Relaxed structures from a DFT study of the aqueous equilibrium [Zr(OH)4(H2O)2] + C2H5NO2 ⇌ [Zr(C2H4NO2)(OH)3(H2O)] + 2 H2O; ligand, in any protonation state: acetohydroxamate

They can include metastable forms and fragments. Learned potentials proposed many of the starting structures.

A dissolved species (2 C, 9 H, 1 N, 6 O and 1 Zr atoms, singlet), relaxed in B3LYP-D4 in a continuum of water:
19
pbc="F F F"
Zr 0.459 -1.542 0.026
C -0.542 2.703 -1.095
C -0.486 1.28 -0.65
O 0.574 0.576 -0.738
N -1.556 0.7 -0.139
O -1.465 -0.595 0.245
H -1.539 3.138 -0.947
H 0.202 3.284 -0.53
H -0.273 2.754 -2.162
O 2.465 -1.542 -0.07
O -0.057 -3.056 1.253
O 0.099 -2.441 -1.735
O 0.848 -0.382 2.087
H -2.459 1.161 -0.024
H 3.101 -0.816 -0.114
H -0.178 -3.026 2.212
H -0.767 -2.545 -2.154
H 0.063 0.024 2.488
H 1.511 0.326 2.045

A dissolved species (2 C, 11 H, 1 N, 7 O and 1 Zr atoms, singlet), relaxed in B3LYP-D4 in a continuum of water:
22
pbc="F F F"
Zr 0.719 1.465 -0.076
C -2.06 -1.502 1.959
C -1.116 -1.163 0.848
O -0.582 -0.001 0.808
N -0.867 -2.08 -0.065
O -0.046 -1.913 -1.123
H -1.541 -1.371 2.922
H -2.438 -2.53 1.885
H -2.906 -0.798 1.934
O 1.549 1.93 1.687
O -0.654 2.925 -0.166
O 1.946 -0.491 -0.31
O -0.35 0.543 -1.966
O 2.077 2.235 -1.329
H -1.343 3.04 -0.835
H 2.699 -0.471 -0.921
H -0.32 -0.456 -1.826
H 2.417 2.317 1.863
H 2.776 1.788 -1.825
H -1.321 -2.993 0.013
H 0.067 0.721 -2.824
H 1.295 -1.194 -0.651

A dissolved species (2 C, 7 H, 1 N, 5 O and 1 Zr atoms, singlet), relaxed in B3LYP-D4 in a continuum of water:
16
pbc="F F F"
Zr -0.88 -1.156 0.964
C 1.548 1.985 -1.113
C 0.658 0.864 -0.7
O 0.475 0.543 0.524
N 0.012 0.15 -1.598
O -0.784 -0.857 -1.16
H 1.188 2.917 -0.65
H 1.575 2.102 -2.204
H 2.565 1.791 -0.736
O -1.985 0.003 2.16
O 0.573 -2.111 1.95
O -2.139 -2.637 0.561
H -1.702 0.856 2.52
H 1.376 -1.7 2.3
H -2.547 -3.049 -0.212
H 0.067 0.297 -2.606

A dissolved species (2 C, 9 H, 1 N, 6 O and 1 Zr atoms, singlet), relaxed in B3LYP-D4 in a continuum of water:
19
pbc="F F F"
Zr 0.619 1.449 -0.078
C -2.029 -2.182 0.228
C -1.114 -1.064 -0.143
O -0.799 -0.136 0.674
N -0.596 -1.004 -1.354
O 0.224 0.032 -1.654
H -2.173 -2.884 -0.604
H -3.001 -1.763 0.529
H -1.608 -2.717 1.093
O 2.18 2.24 -1.077
O 2.209 -0.241 0.529
O 0.85 1.979 1.845
O -0.786 2.78 -0.617
H -0.772 -1.689 -2.09
H 3.04 1.834 -1.253
H 2.239 -1.012 -0.062
H 2.116 -0.605 1.425
H 0.601 1.535 2.666
H -1.2 3.449 -0.055

A dissolved species with 12 outer waters (2 C, 33 H, 1 N, 18 O and 1 Zr atoms, singlet), relaxed in B3LYP-D4 in a continuum of water:
55
pbc="F F F"
Zr 0.472 1.973 0.628
C -3.231 -0.185 1.989
C -1.987 0.303 1.326
O -1.348 1.327 1.749
N -1.512 -0.334 0.279
O -0.351 0.127 -0.27
H -3.653 -1.056 1.472
H -3.971 0.629 2.011
H -2.993 -0.455 3.03
O 2.18 1.727 -0.427
O 1.524 0.54 2.13
O 0.79 3.368 2.102
O -0.45 3.239 -0.578
H -1.921 -1.18 -0.168
H 2.787 0.987 -0.243
H 2.247 0.024 1.71
H 0.974 -0.105 2.658
H 1.24 3.118 2.922
H -1.173 3.886 -0.412
O -0.465 -3.235 1.821
H 0.086 -2.927 1.058
H -1.38 -3.174 1.507
O 1.964 1.286 -3.119
H 1.04 0.95 -3.199
H 2.024 1.557 -2.169
O 0.071 -1.196 3.559
H -0.765 -0.785 3.828
H -0.188 -1.94 2.957
O 3.502 -0.925 -2.549
H 2.966 -0.138 -2.826
H 3.591 -0.824 -1.581
O -2.387 -2.57 -1.167
H -2.207 -3.413 -0.724
H -1.816 -2.577 -1.973
O 1.766 -2.983 -2.671
H 2.224 -3.814 -2.866
H 2.454 -2.262 -2.714
O -0.779 -2.403 -3.398
H 0.156 -2.68 -3.227
H -1.041 -2.828 -4.228
O -0.656 0.358 -3.001
H -0.59 0.324 -2.019
H -0.724 -0.587 -3.259
O 3.365 -0.771 0.421
H 4.104 -1.262 0.811
H 2.634 -1.428 0.272
O 1.125 -2.159 -0.109
H 0.64 -1.312 -0.27
H 1.269 -2.562 -0.995
O -2.419 5.05 0.168
H -2.117 5.016 1.112
H -3.295 4.636 0.169
O -1.338 4.911 2.676
H -0.549 4.326 2.502
H -1.89 4.412 3.297

A dissolved species with 12 outer waters (2 C, 33 H, 1 N, 18 O and 1 Zr atoms, singlet), relaxed in B3LYP-D4 in a continuum of water:
55
pbc="F F F"
Zr 0.362 0.268 -0.341
C -3.267 -2.44 -0.32
C -2 -1.693 -0.566
O -1.51 -0.874 0.288
N -1.341 -1.862 -1.691
O -0.178 -1.176 -1.852
H -3.536 -3.075 -1.173
H -4.076 -1.72 -0.124
H -3.145 -3.063 0.579
O 1.963 0.736 -1.45
O 1.54 -1.438 0.636
O 0.503 0.985 1.581
O -0.815 1.828 -0.909
H -1.586 -2.486 -2.483
H 2.751 1.211 -1.09
H 1.652 -2.255 0.098
H 1.308 -1.662 1.573
H 0.662 0.377 2.325
H -1.615 2.004 -0.39
O 0.754 -1.448 3.188
H -0.238 -1.522 3.23
H 1.103 -1.935 3.949
O -1.34 -3.223 -4.132
H -1.008 -4.132 -4.079
H -0.579 -2.691 -4.474
O 1.742 -3.111 -1.503
H 1.397 -4.007 -1.633
H 1.014 -2.502 -1.771
O -1.928 -1.452 2.985
H -2.287 -0.651 3.435
H -1.887 -1.212 2.033
O 0.466 4.213 -0.312
H 1.158 3.914 0.318
H 0.034 3.37 -0.598
O -1.459 4.944 1.498
H -0.742 4.767 0.835
H -1.03 5.45 2.204
O 2.774 -1.071 -3.333
H 2.49 -0.382 -2.677
H 2.747 -1.897 -2.818
O -2.902 0.873 4.156
H -2.422 1.1 4.966
H -2.544 1.486 3.46
O 4.058 2.152 -0.312
H 3.509 2.493 0.435
H 4.706 1.561 0.1
O 0.672 -1.585 -5.042
H 1.432 -1.384 -4.438
H 1.078 -1.834 -5.886
O -1.905 2.258 2.079
H -1.026 1.841 1.909
H -1.766 3.225 1.958
O 2.236 3.041 1.524
H 1.613 2.274 1.655
H 2.408 3.411 2.402
